Relaxed point defects in HgAg2Se2 (P21/c)

Each is one defect in a periodic cell, named by the atoms that it adds and removes. Nearby atoms may have rearranged, and its site needn't be the most stable one. Unless it was free, the lattice is the bulk crystal's, which may come from another functional.

One Ag vacancy (Ag19Hg10Se20, charge -1), loosely relaxed in r2SCAN:
49
Lattice="2.1765 -8.2286 6.5438 2.0888 -8.2286 -6.5903 8.5306 8.2286 -0.0929" pbc="T T T"
Hg 2.212 -8.044 -6.517
Se 6.816 -3.153 -5.102
Se 4.857 -7.134 -4.838
Se 9.175 1.102 -4.845
Ag 3.913 -9.466 -3.959
Ag 8.22 -1.26 -4.019
Hg 9.588 -4.157 -3.37
Hg 5.278 -4.112 -3.353
Ag 2.535 -7.019 -2.754
Ag 6.619 -6.996 -2.798
Ag 6.759 1.184 -2.712
Se 10.041 -1.125 -1.946
Se 5.701 -9.356 -1.79
Se 5.655 -1.079 -1.802
Se 8.148 3.12 -1.664
Se 8.102 -5.204 -1.609
Se 3.814 -13.53 -1.519
Se 3.829 -5.115 -1.54
Ag 7.197 5.474 -0.652
Ag 2.912 -11.19 -0.585
Ag 7.108 -2.896 -0.628
Ag 7.224 -10.958 -0.47
Ag 2.835 -2.81 -0.441
Hg 8.54 -0.052 -0.217
Hg 8.577 -8.187 -0.08
Hg 4.254 -8.368 0.045
Hg 4.247 -0.05 0.058
Ag 5.624 2.748 0.309
Ag 5.6 -5.456 0.445
Ag 9.984 -5.324 0.391
Ag 9.905 2.804 0.353
Se 4.741 -11.271 1.442
Se 8.946 -3.026 1.393
Se 8.91 5.133 1.408
Se 4.629 -3.127 1.555
Se 7.058 0.98 1.566
Se 2.785 -7.187 1.741
Se 7.139 -7.126 1.722
Ag 5.99 -9.361 2.674
Ag 6.034 -1.272 2.747
Ag 10.313 -1.265 2.776
Hg 3.28 -12.324 3.185
Hg 7.49 -4.109 3.154
Hg 3.173 -4.142 3.372
Ag 8.849 1.349 3.485
Ag 4.618 -6.928 3.735
Se 7.907 -0.99 4.683
Se 3.634 -9.23 4.819
Se 6.005 -5.096 4.942

One Hg vacancy (Ag20Hg9Se20, charge -2), relaxed in r2SCAN:
49
Lattice="2.1765 -8.2286 6.5438 2.0888 -8.2286 -6.5903 8.5306 8.2286 -0.0929" pbc="T T T"
Se 6.743 -3.101 -5.116
Se 9.256 1.017 -5.06
Se 4.944 -7.255 -4.885
Ag 8.381 -1.311 -4.201
Ag 3.845 -9.456 -3.769
Hg 9.617 -4.155 -3.398
Hg 5.284 -4.081 -3.306
Ag 7.126 1.153 -3.208
Ag 2.399 -6.859 -2.994
Ag 6.719 -6.923 -2.918
Se 10.039 -1.07 -1.917
Se 5.827 -0.988 -1.892
Se 5.709 -9.249 -1.791
Se 3.857 -13.433 -1.56
Se 8.151 -5.18 -1.602
Se 8.059 3.131 -1.597
Se 3.873 -5.23 -1.543
Ag 7.277 5.581 -0.664
Ag 7.077 -11.109 -0.578
Ag 2.817 -2.884 -0.613
Ag 7.126 -2.856 -0.641
Ag 2.885 -11.087 -0.511
Hg 8.553 0.016 -0.17
Hg 4.289 -0.019 -0.129
Hg 4.243 -8.247 0.029
Hg 8.51 -8.208 -0.013
Ag 9.979 -5.351 0.448
Ag 5.722 2.88 0.439
Ag 9.91 2.852 0.358
Ag 5.511 -13.817 0.534
Ag 5.669 -5.367 0.515
Se 8.931 -3.002 1.405
Se 8.946 5.199 1.421
Se 4.731 -11.361 1.457
Se 4.64 -3.043 1.458
Se 7.091 1.02 1.652
Se 2.759 -7.156 1.775
Se 6.97 -7.242 1.75
Ag 6.075 -1.302 2.774
Ag 10.394 -1.36 2.857
Ag 5.671 -9.384 3.065
Hg 7.513 -4.15 3.162
Hg 11.748 -4.108 3.159
Hg 3.183 -4.074 3.26
Ag 8.948 1.227 3.637
Ag 4.424 -6.915 4.058
Se 7.852 -0.978 4.744
Se 3.541 -9.239 4.924
Se 6.057 -5.126 4.977

One Hg vacancy (Ag20Hg9Se20, charge -1, atomic moments summing to 0.8 μB), relaxed in r2SCAN:
49
Lattice="2.1765 -8.2286 6.5438 2.0888 -8.2286 -6.5903 8.5306 8.2286 -0.0929" pbc="T T T"
Se 6.754 -3.102 -5.134
Se 4.887 -7.277 -4.886
Se 9.12 1.122 -4.881
Ag 8.443 -1.345 -4.255
Ag 3.834 -9.478 -3.686
Hg 9.6 -4.163 -3.469
Hg 1.042 -4.108 -3.29
Hg 5.302 -4.055 -3.304
Ag 6.708 -6.911 -2.954
Ag 7.166 1.014 -3.009
Ag 2.446 -6.878 -2.944
Se 10.062 -1.104 -1.939
Se 5.772 -1.024 -1.894
Se 5.722 -9.204 -1.774
Se 8.138 -5.149 -1.657
Se 8.018 3.188 -1.603
Se 3.796 -13.419 -1.536
Se 3.883 -5.192 -1.544
Ag 7.189 -11.018 -0.652
Ag 7.157 -2.815 -0.623
Ag 2.82 -2.904 -0.47
Ag 7.281 5.647 -0.548
Ag 2.953 -10.986 -0.427
Hg 8.523 -0.027 -0.213
Hg 4.244 -0.07 -0.115
Hg 8.554 -8.157 -0.037
Hg 4.273 -8.204 0.07
Ag 9.975 -5.326 0.329
Ag 9.842 2.755 0.282
Ag 5.504 -13.881 0.431
Ag 5.639 -5.411 0.496
Ag 5.613 2.791 0.502
Se 8.917 -3.037 1.406
Se 9.001 5.186 1.401
Se 4.772 -11.416 1.466
Se 4.654 -3.077 1.519
Se 7.074 0.975 1.631
Se 7.03 -7.207 1.748
Se 2.734 -7.125 1.795
Ag 6.092 -1.319 2.812
Ag 10.347 -1.345 2.808
Ag 5.633 -9.243 2.865
Hg 7.497 -4.178 3.162
Hg 3.196 -4.066 3.334
Ag 8.959 1.253 3.544
Ag 4.358 -6.877 4.097
Se 3.679 -9.344 4.742
Se 7.915 -0.956 4.743
Se 6.043 -5.127 4.991

One interstitial Se atom (Ag20Hg10Se21, charge -2), relaxed in r2SCAN:
51
Lattice="2.1765 -8.2286 6.5438 2.0888 -8.2286 -6.5903 8.5306 8.2286 -0.0929" pbc="T T T"
Hg 2.099 -8.152 -6.527
Se 6.882 -3.043 -5.204
Se 9.13 1.061 -4.853
Se 4.788 -7.189 -4.631
Ag 3.86 -9.529 -3.814
Ag 8.23 -1.332 -3.792
Hg 9.633 -4.205 -3.514
Hg 5.366 -4.063 -3.466
Hg 1.105 -4.05 -3.158
Ag 6.897 1.187 -2.842
Ag 6.664 -7.011 -2.706
Ag 2.49 -6.894 -2.718
Se 10.027 -0.97 -1.871
Se 5.47 -0.826 -1.924
Se 5.651 -9.316 -1.75
Se 8.146 -5.142 -1.718
Se 3.982 -5.043 -1.59
Se 3.734 -13.527 -1.525
Se 8.537 2.809 -1.443
Ag 7.133 -2.688 -1.328
Ag 11.284 -3.009 -0.835
Ag 7.154 5.112 -0.825
Ag 2.757 -2.878 -0.652
Ag 7.079 -10.918 -0.367
Hg 8.554 -8.282 -0.206
Hg 4.235 -8.171 -0.02
Hg 8.473 -0.154 -0.034
Hg 4.12 0.116 0.037
Ag 5.57 2.748 0.11
Ag 9.834 -5.598 0.267
Ag 5.8 -5.319 0.299
Ag 5.653 -13.474 0.646
Ag 1.591 -5.167 0.792
Se 7.217 -3.058 1.276
Se 8.814 5.286 1.343
Se 9.652 -3.12 1.386
Se 4.598 -11.23 1.5
Se 7.16 -7.114 1.573
Se 4.224 -2.825 1.563
Se 6.964 1.054 1.6
Se 2.795 -7.181 1.784
Ag 6.039 -9.367 2.524
Ag 5.909 -1.16 2.791
Ag 10.236 -1.145 2.922
Hg 3.218 -4.224 3.388
Ag 4.725 -6.899 3.566
Ag 8.725 1.286 3.616
Hg 7.765 -4.531 3.72
Se 7.953 -1.131 4.631
Se 3.645 -9.175 4.825
Se 5.432 -5.19 5.345

One interstitial Se atom (Ag20Hg10Se21, charge -1, atomic moments summing to 0.7 μB), loosely relaxed in r2SCAN:
51
Lattice="2.1765 -8.2286 6.5438 2.0888 -8.2286 -6.5903 8.5306 8.2286 -0.0929" pbc="T T T"
Hg 2.131 -8.195 -6.555
Se 6.815 -3.049 -5.197
Se 9.166 1.016 -4.871
Se 4.82 -7.206 -4.682
Ag 3.884 -9.546 -3.787
Ag 8.174 -1.332 -3.801
Hg 9.641 -4.166 -3.528
Hg 5.266 -4.06 -3.477
Hg 1.102 -4.08 -3.251
Ag 6.795 1.344 -2.941
Ag 2.462 -6.915 -2.749
Ag 6.635 -6.936 -2.718
Se 10.008 -0.998 -1.913
Se 5.597 -0.84 -1.88
Se 5.68 -9.274 -1.758
Se 8.22 -5.174 -1.709
Se 3.933 -5.096 -1.583
Se 3.838 -13.496 -1.494
Se 8.358 2.911 -1.55
Ag 7.111 -2.819 -1.302
Ag 11.285 -3.007 -0.825
Ag 7.142 5.26 -0.765
Ag 2.736 -2.915 -0.651
Ag 7.11 -11.026 -0.57
Hg 8.535 -8.26 -0.051
Hg 8.503 -0.127 -0.073
Hg 4.201 -8.248 -0.001
Hg 4.198 0.04 0.061
Ag 5.819 -5.359 0.196
Ag 9.917 -5.573 0.292
Ag 5.661 2.816 0.315
Ag 5.693 -13.521 0.605
Ag 1.485 -5.261 0.675
Se 8.867 5.264 1.315
Se 7.208 -3.119 1.365
Se 9.639 -3.093 1.353
Se 4.673 -11.236 1.475
Se 4.26 -2.83 1.534
Se 7.066 1.053 1.632
Se 7.078 -7.101 1.675
Se 2.733 -7.209 1.756
Ag 6.015 -9.399 2.689
Ag 5.9 -1.09 2.79
Ag 10.241 -1.186 2.959
Hg 3.198 -4.174 3.345
Ag 4.64 -6.859 3.51
Ag 8.795 1.291 3.698
Hg 7.6 -4.297 3.816
Se 7.878 -1.058 4.708
Se 3.688 -9.187 4.787
Se 5.6 -5.321 5.324

One interstitial Ag atom (Ag21Hg10Se20, charge +1), loosely relaxed in r2SCAN:
51
Lattice="2.1765 -8.2286 6.5438 2.0888 -8.2286 -6.5903 8.5306 8.2286 -0.0929" pbc="T T T"
Se 6.674 -2.976 -5.172
Se 9.099 1.027 -4.914
Se 4.874 -7.128 -4.775
Ag 3.828 -9.44 -3.799
Ag 8.189 -1.382 -3.799
Hg 9.618 -4.196 -3.526
Hg 5.191 -4.053 -3.43
Ag 2.458 -6.886 -2.953
Ag 6.811 1.256 -2.862
Ag 6.453 -6.841 -2.587
Se 10.066 -1.023 -1.975
Se 5.619 -9.27 -1.782
Se 5.666 -0.926 -1.822
Se 8.254 -5.241 -1.663
Se 8.176 3.165 -1.703
Se 3.786 -5.106 -1.6
Se 3.773 -13.379 -1.535
Ag 7.118 -2.99 -1.368
Ag 6.964 -11.242 -0.677
Ag 11.252 -2.871 -0.578
Ag 7.152 5.444 -0.644
Ag 2.922 -2.696 -0.412
Hg 8.791 0.461 -0.369
Hg 4.26 -16.412 -0.053
Hg 8.556 -8.216 -0.055
Hg 4.207 -8.329 0.109
Hg 4.259 0.08 0.055
Ag 5.621 -5.563 0.23
Ag 5.622 -13.665 0.4
Ag 9.949 -5.305 0.45
Ag 1.594 -5.188 0.49
Ag 5.683 3.001 0.554
Ag 6.842 -1.39 0.893
Se 4.734 -11.233 1.38
Se 8.936 -2.984 1.412
Se 8.939 5.226 1.354
Se 4.706 -3.237 1.481
Se 7.194 1.166 1.535
Se 7.095 -7.123 1.681
Se 2.733 -7.171 1.8
Ag 6.004 -9.351 2.684
Ag 10.36 -1.332 2.802
Hg 3.262 -12.315 3.111
Hg 7.66 -4.26 3.216
Hg 3.151 -4.112 3.289
Ag 5.836 -1.892 3.421
Ag 8.919 1.227 3.628
Ag 4.569 -6.889 3.749
Se 7.884 -0.991 4.707
Se 3.669 -9.232 4.785
Se 6.096 -5.209 4.995

One interstitial Hg atom (Ag20Hg11Se20, charge +2), loosely relaxed in r2SCAN:
51
Lattice="2.1765 -8.2286 6.5438 2.0888 -8.2286 -6.5903 8.5306 8.2286 -0.0929" pbc="T T T"
Se 6.791 -3.116 -5.113
Se 4.969 -7.087 -4.868
Se 9.055 1.064 -4.939
Ag 3.844 -9.348 -3.987
Ag 8.203 -1.356 -3.848
Hg 9.626 -4.142 -3.484
Hg 5.316 -4.101 -3.321
Hg 9.553 4.144 -3.339
Ag 2.495 -6.814 -3.119
Ag 6.872 1.117 -2.82
Ag 6.603 -6.972 -2.62
Se 10.123 -1 -2.047
Se 5.631 -9.33 -1.866
Se 5.633 -1.037 -1.934
Se 8.126 -5.101 -1.705
Se 3.834 -13.362 -1.578
Se 3.773 -5.125 -1.61
Se 8.041 3.13 -1.616
Ag 7.312 -2.682 -0.866
Ag 11.224 -2.9 -0.616
Ag 2.913 -2.7 -0.566
Ag 7.119 5.476 -0.507
Hg 8.776 0.322 -0.369
Hg 4.106 0.143 -0.269
Hg 8.595 -8.157 -0.194
Hg 12.747 -8.192 -0.159
Ag 6.894 -10.696 0.023
Hg 4.133 -8.356 -0.049
Ag 5.568 -5.724 0.181
Ag 9.881 -5.415 0.263
Ag 5.601 -13.648 0.43
Ag 1.547 -5.25 0.396
Ag 5.563 2.82 0.354
Se 4.722 -3.306 1.349
Se 8.92 -2.964 1.277
Se 8.994 5.18 1.359
Se 4.562 -11.286 1.451
Se 7.238 1.163 1.491
Se 7.104 -7.207 1.618
Se 2.749 -7.16 1.716
Hg 6.252 -1.204 1.655
Ag 5.947 -9.428 2.631
Ag 10.301 -1.301 2.72
Hg 7.78 -4.554 2.927
Hg 3.163 -4.042 3.238
Ag 8.934 1.266 3.621
Ag 4.571 -6.891 3.693
Ag 5.845 -2.641 4.049
Se 7.932 -1.056 4.628
Se 3.611 -9.208 4.725
Se 6.095 -5.163 4.821

One interstitial Hg atom (Ag20Hg11Se20, charge +1, atomic moments summing to 0.7 μB), loosely relaxed in r2SCAN:
51
Lattice="2.1765 -8.2286 6.5438 2.0888 -8.2286 -6.5903 8.5306 8.2286 -0.0929" pbc="T T T"
Se 6.759 -3.115 -5.117
Se 9.051 0.977 -4.947
Se 4.999 -7.074 -4.836
Ag 3.83 -9.324 -4.009
Ag 8.163 -1.373 -3.827
Hg 9.593 -4.176 -3.487
Hg 5.294 -4.087 -3.314
Ag 2.477 -6.794 -3.156
Ag 6.875 1.145 -2.814
Ag 6.435 -6.873 -2.441
Se 5.63 -1.011 -1.955
Se 10.113 -1.018 -2.049
Se 5.596 -9.321 -1.87
Se 8.111 -5.081 -1.664
Se 8.091 3.184 -1.691
Se 3.747 -5.137 -1.62
Se 3.712 -13.496 -1.451
Ag 7.38 -2.618 -0.905
Ag 11.226 -2.917 -0.629
Ag 7.136 5.497 -0.515
Ag 2.916 -2.667 -0.4
Hg 8.807 0.404 -0.41
Hg 8.604 -8.092 -0.275
Hg 4.202 0.138 -0.172
Ag 7.001 -10.63 -0.102
Hg 4.109 -8.444 0.007
Ag 5.424 -5.709 0.324
Ag 9.924 -5.414 0.318
Ag 5.593 2.897 0.259
Ag 1.589 -5.233 0.437
Ag 5.557 -13.723 0.477
Se 9.025 -3.023 1.292
Se 4.662 -11.291 1.377
Se 7.327 1.41 1.442
Se 8.958 5.184 1.375
Se 4.549 -3.403 1.513
Hg 6.46 -1.166 1.483
Se 7.139 -7.155 1.58
Se 2.727 -7.243 1.762
Ag 6.062 -9.436 2.556
Ag 10.28 -1.324 2.814
Hg 7.746 -4.53 2.923
Hg 3.214 -12.266 3.186
Hg 3.002 -4.266 3.304
Ag 8.89 1.184 3.599
Ag 4.654 -6.952 3.659
Ag 5.773 -2.565 3.828
Se 7.897 -1.111 4.59
Se 3.683 -9.247 4.745
Se 6.056 -5.115 4.811
Hg 10.696 -0.021 6.432

Se in place of one Ag atom (Ag19Hg10Se21, charge +1), loosely relaxed in r2SCAN:
50
Lattice="2.1765 -8.2286 6.5438 2.0888 -8.2286 -6.5903 8.5306 8.2286 -0.0929" pbc="T T T"
Hg 10.55 -0.109 -6.571
Se 6.708 -3.105 -5.019
Se 5.033 -6.97 -4.786
Se 9.072 1.005 -4.847
Ag 3.928 -9.255 -4.085
Ag 8.054 -1.247 -3.797
Hg 9.539 -3.997 -3.392
Hg 5.388 -4.224 -3.16
Hg 9.496 4.032 -3.175
Ag 2.441 -6.95 -2.854
Ag 6.941 -7.2 -2.793
Ag 6.671 1.232 -2.841
Se 5.728 -9.397 -1.884
Se 9.931 -0.969 -1.857
Se 5.638 -1.053 -1.808
Se 3.868 -13.245 -1.621
Se 8.085 -5.107 -1.635
Se 3.832 -5.255 -1.458
Se 8.09 2.924 -1.418
Ag 2.831 -2.887 -0.77
Ag 10.922 -3.061 -0.721
Ag 7.197 5.34 -0.588
Ag 7.123 -11.116 -0.482
Ag 7.022 -2.844 -0.479
Hg 8.521 -8.295 -0.267
Hg 4.25 -8.292 -0.166
Hg 4.258 0.143 -0.052
Hg 8.514 0.061 -0.017
Se 5.328 -13.267 0.395
Ag 9.799 -5.536 0.374
Ag 5.698 2.912 0.385
Ag 1.593 -5.269 0.616
Ag 5.63 -5.376 0.7
Se 4.68 -2.965 1.329
Se 9.066 -2.976 1.341
Se 9.005 5.196 1.456
Se 4.478 -11.343 1.563
Se 7.125 -7.289 1.605
Se 2.822 -7.311 1.685
Se 7.143 1.187 1.809
Ag 6.379 -9.746 2.456
Ag 6.201 -1.221 2.468
Ag 10.431 -1.359 2.898
Hg 7.651 -4.216 3.02
Hg 3.385 -4.025 3.216
Ag 4.689 -6.788 3.46
Ag 8.961 1.181 3.895
Se 7.948 -1.173 4.621
Se 3.722 -9.081 4.838
Se 6.133 -5.107 4.809

Ag in place of one Se atom (Ag21Hg10Se19, charge +1), relaxed in r2SCAN:
50
Lattice="2.1765 -8.2286 6.5438 2.0888 -8.2286 -6.5903 8.5306 8.2286 -0.0929" pbc="T T T"
Se 6.785 -2.954 -5.237
Se 9.133 0.951 -5.022
Ag 4.706 -7.064 -3.852
Ag 8.067 -1.274 -3.694
Ag 3.845 -9.926 -3.537
Hg 5.328 -4.063 -3.52
Hg 9.512 -4.008 -3.43
Ag 2.113 -6.816 -2.789
Ag 7.281 -7.199 -2.636
Ag 6.6 1.206 -2.407
Se 5.667 -9.135 -1.941
Se 3.984 -5.298 -1.763
Se 9.932 -0.993 -1.807
Se 8.24 3.124 -1.749
Se 8.055 -4.969 -1.614
Se 3.941 -13.491 -1.497
Se 5.359 -0.926 -1.528
Ag 7.317 -10.9 -0.843
Ag 2.952 -11.099 -0.699
Ag 7.184 5.413 -0.74
Ag 3.024 -2.713 -0.561
Ag 7.055 -2.582 -0.453
Hg 8.648 -8.179 -0.059
Hg 4.258 -8.257 0.016
Hg 0.042 -0.1 -0.035
Hg 8.458 0.054 -0.009
Ag 10.043 -5.407 0.144
Ag 5.692 -5.51 0.325
Ag 5.678 2.921 0.272
Ag 1.45 -5.403 0.389
Hg 3.715 0.392 0.357
Ag 5.869 -13.921 0.455
Se 4.885 -11.376 1.314
Se 9.038 -3.079 1.318
Se 4.658 -3.23 1.388
Se 8.927 5.122 1.353
Se 7.147 -7.169 1.722
Se 2.766 -7.197 1.754
Se 7.041 1.253 1.751
Ag 5.99 -1.151 2.176
Ag 6.151 -9.512 2.701
Ag 10.199 -1.258 2.777
Hg 3.232 -12.248 3.012
Hg 7.577 -4.206 3.024
Hg 3.293 -4.307 3.233
Ag 4.726 -7.062 3.746
Ag 8.892 1.188 3.861
Se 7.778 -1.128 4.594
Se 3.644 -9.347 4.687
Se 6.053 -5.082 4.84

Ag in place of one Hg atom (Ag21Hg9Se20, charge -1), relaxed in r2SCAN:
50
Lattice="2.1765 -8.2286 6.5438 2.0888 -8.2286 -6.5903 8.5306 8.2286 -0.0929" pbc="T T T"
Se 6.77 -3.106 -5.114
Se 4.946 -7.188 -4.867
Se 9.182 1.113 -4.908
Ag 8.226 -1.214 -4.095
Ag 3.844 -9.413 -3.876
Hg 9.588 -4.15 -3.391
Hg 1.048 -4.119 -3.298
Hg 5.311 -4.093 -3.311
Ag 6.853 1.228 -2.955
Ag 6.72 -6.993 -2.842
Ag 2.415 -6.931 -2.82
Se 9.989 -1.078 -1.921
Se 5.76 -1.03 -1.867
Se 5.689 -9.292 -1.81
Se 3.833 -13.364 -1.597
Se 8.118 -5.175 -1.614
Se 8.086 3.122 -1.601
Se 3.879 -5.198 -1.544
Ag 2.884 -2.874 -0.572
Ag 7.126 -2.849 -0.62
Ag 7.29 5.57 -0.598
Ag 7.112 -11.069 -0.543
Ag 2.873 -11.047 -0.495
Hg 8.538 0.014 -0.153
Hg 8.511 -8.239 -0.059
Hg 4.287 0.013 -0.087
Ag 8.53 8.22 -0.093
Hg 4.259 -8.246 0.005
Ag 5.504 -13.815 0.433
Ag 9.912 -5.359 0.423
Ag 5.691 2.843 0.397
Ag 9.931 2.822 0.361
Ag 5.668 -5.383 0.478
Se 8.919 -3.035 1.397
Se 8.963 5.142 1.443
Se 4.72 -11.36 1.455
Se 4.681 -3.05 1.464
Se 7.04 -7.202 1.719
Se 7.108 1.06 1.661
Se 2.811 -7.155 1.775
Ag 10.387 -1.308 2.674
Ag 6.08 -1.242 2.704
Ag 5.943 -9.456 2.808
Hg 3.208 -4.079 3.237
Hg 7.489 -4.138 3.166
Ag 8.954 1.19 3.72
Ag 4.573 -7.013 3.948
Se 7.858 -1.037 4.718
Se 3.616 -9.342 4.76
Se 6.03 -5.122 4.967

Hg in place of one Se atom (Ag20Hg11Se19, charge +2), relaxed in r2SCAN:
50
Lattice="2.1765 -8.2286 6.5438 2.0888 -8.2286 -6.5903 8.5306 8.2286 -0.0929" pbc="T T T"
Se 6.77 -3.062 -5.133
Se 9.24 0.934 -4.976
Hg 4.64 -7.233 -4.712
Ag 8.09 -1.278 -3.74
Hg 9.548 -4.127 -3.48
Ag 3.712 -9.914 -3.447
Hg 5.262 -4.068 -3.386
Ag 2.453 -6.971 -2.872
Ag 6.707 1.238 -2.682
Ag 6.921 -7.067 -2.402
Se 5.614 -9.204 -1.905
Se 5.743 -1.136 -1.923
Se 9.916 -0.972 -1.786
Se 3.82 -13.387 -1.639
Se 3.8 -5.124 -1.636
Se 8.213 -5.065 -1.556
Se 8.171 3.068 -1.63
Ag 7.048 5.297 -0.747
Ag 2.866 -11.049 -0.61
Ag 7.304 -10.798 -0.646
Ag 7.186 -2.764 -0.52
Ag 2.911 -2.648 -0.329
Hg 4.197 -8.159 -0.039
Hg 4.401 -0.053 0.029
Ag 5.833 -13.274 0.136
Hg 8.632 -8.113 0.104
Hg 8.467 0.035 0.052
Ag 5.701 -5.479 0.17
Ag 10.076 -5.342 0.442
Ag 1.393 -5.342 0.504
Ag 5.47 2.712 0.472
Se 8.858 5.206 1.326
Se 4.672 -11.288 1.417
Se 4.764 -3.164 1.429
Se 8.93 -3.095 1.485
Se 2.796 -7.111 1.79
Se 7.065 -7.039 1.772
Se 6.946 1.078 1.809
Ag 6.071 -9.403 2.537
Ag 10.306 -1.191 2.555
Ag 5.933 -1.244 2.738
Hg 3.241 -4.265 3.116
Hg 11.727 -4.129 3.072
Hg 7.523 -4.104 3.317
Ag 8.905 1.148 3.804
Ag 4.726 -7.096 3.856
Se 3.659 -9.363 4.689
Se 7.777 -1.043 4.784
Se 5.942 -5.136 5.039
Hg 10.71 -0.038 6.302

Hg in place of one Se atom (Ag20Hg11Se19, charge +1, atomic moments summing to 0.7 μB), relaxed in r2SCAN:
50
Lattice="2.1765 -8.2286 6.5438 2.0888 -8.2286 -6.5903 8.5306 8.2286 -0.0929" pbc="T T T"
Se 6.792 -3.139 -5.142
Se 9.186 0.976 -4.954
Hg 4.605 -7.14 -4.701
Ag 8.022 -1.221 -3.787
Ag 3.739 -9.882 -3.474
Hg 9.534 -4.136 -3.495
Hg 5.216 -4.045 -3.376
Ag 2.449 -6.999 -2.773
Ag 6.643 1.245 -2.634
Ag 6.932 -7.117 -2.373
Se 5.79 -1.167 -1.976
Se 5.636 -9.25 -1.877
Se 9.918 -1.02 -1.829
Se 3.845 -13.39 -1.631
Se 3.774 -5.077 -1.576
Se 8.194 -5.082 -1.578
Se 8.146 3.073 -1.638
Ag 7.352 -10.845 -0.667
Ag 7.072 5.311 -0.724
Ag 2.889 -11.049 -0.621
Ag 7.176 -2.774 -0.508
Ag 2.914 -2.691 -0.382
Hg 4.234 -8.154 -0.037
Hg 4.312 -0.045 -0.018
Hg 8.486 -0.009 0.013
Ag 5.867 -13.217 0.14
Hg 8.643 -8.106 0.119
Ag 5.684 -5.456 0.218
Ag 10.037 -5.315 0.431
Ag 1.404 -5.343 0.464
Ag 5.507 2.678 0.496
Se 8.879 5.192 1.335
Se 4.654 -11.272 1.431
Se 4.768 -3.126 1.456
Se 8.925 -3.08 1.482
Se 2.783 -7.126 1.757
Se 7.041 -7.049 1.771
Se 7.05 1.071 1.803
Ag 6.107 -9.442 2.572
Ag 10.321 -1.214 2.597
Ag 5.943 -1.181 2.715
Hg 3.256 -4.278 3.109
Hg 11.728 -4.168 3.061
Hg 7.481 -4.043 3.316
Ag 4.709 -7.102 3.789
Ag 8.924 1.153 3.799
Se 3.634 -9.339 4.704
Se 7.791 -1.048 4.807
Se 5.973 -5.193 5.014
Hg 10.694 0.008 6.326

Hg in place of one Ag atom (Ag19Hg11Se20, charge +1), loosely relaxed in r2SCAN:
50
Lattice="2.1765 -8.2286 6.5438 2.0888 -8.2286 -6.5903 8.5306 8.2286 -0.0929" pbc="T T T"
Se 6.739 -3.05 -5.119
Se 9.202 1.052 -4.91
Se 4.854 -7.202 -4.843
Ag 8.147 -1.234 -3.897
Ag 3.891 -9.585 -3.729
Hg 9.571 -4.097 -3.416
Hg 5.356 -4.077 -3.275
Hg 9.544 4.153 -3.335
Ag 6.76 -6.96 -2.866
Ag 6.727 1.277 -2.9
Ag 2.436 -6.991 -2.73
Se 5.727 -9.224 -1.863
Se 9.945 -1.051 -1.865
Se 5.719 -1.021 -1.835
Se 3.864 -13.333 -1.584
Se 3.861 -5.163 -1.559
Se 8.145 -5.147 -1.619
Se 8.133 3.028 -1.584
Ag 7.267 -10.991 -0.717
Ag 2.877 -2.846 -0.576
Ag 7.13 -2.84 -0.616
Ag 7.072 5.291 -0.6
Ag 2.891 -11.011 -0.535
Hg 4.271 -8.156 -0.083
Hg 8.541 -8.205 -0.092
Hg 4.234 0.021 -0.069
Hg 8.51 0 -0.058
Hg 8.389 8.033 -0.115
Hg 5.583 -13.683 0.449
Ag 5.68 -5.36 0.45
Ag 9.897 -5.414 0.441
Ag 1.43 -5.377 0.506
Ag 5.652 2.851 0.481
Se 8.952 -3.066 1.393
Se 4.693 -3.038 1.437
Se 8.948 5.164 1.406
Se 4.642 -11.308 1.475
Se 2.828 -7.171 1.749
Se 7.061 -7.182 1.683
Se 7.095 1.086 1.738
Ag 10.388 -1.276 2.611
Ag 6.129 -9.537 2.681
Ag 6.072 -1.216 2.665
Hg 3.29 -4.139 3.213
Hg 7.512 -4.121 3.17
Ag 4.675 -6.987 3.734
Ag 8.961 1.195 3.754
Se 3.637 -9.278 4.744
Se 7.883 -1.078 4.722
Se 6.063 -5.153 4.964
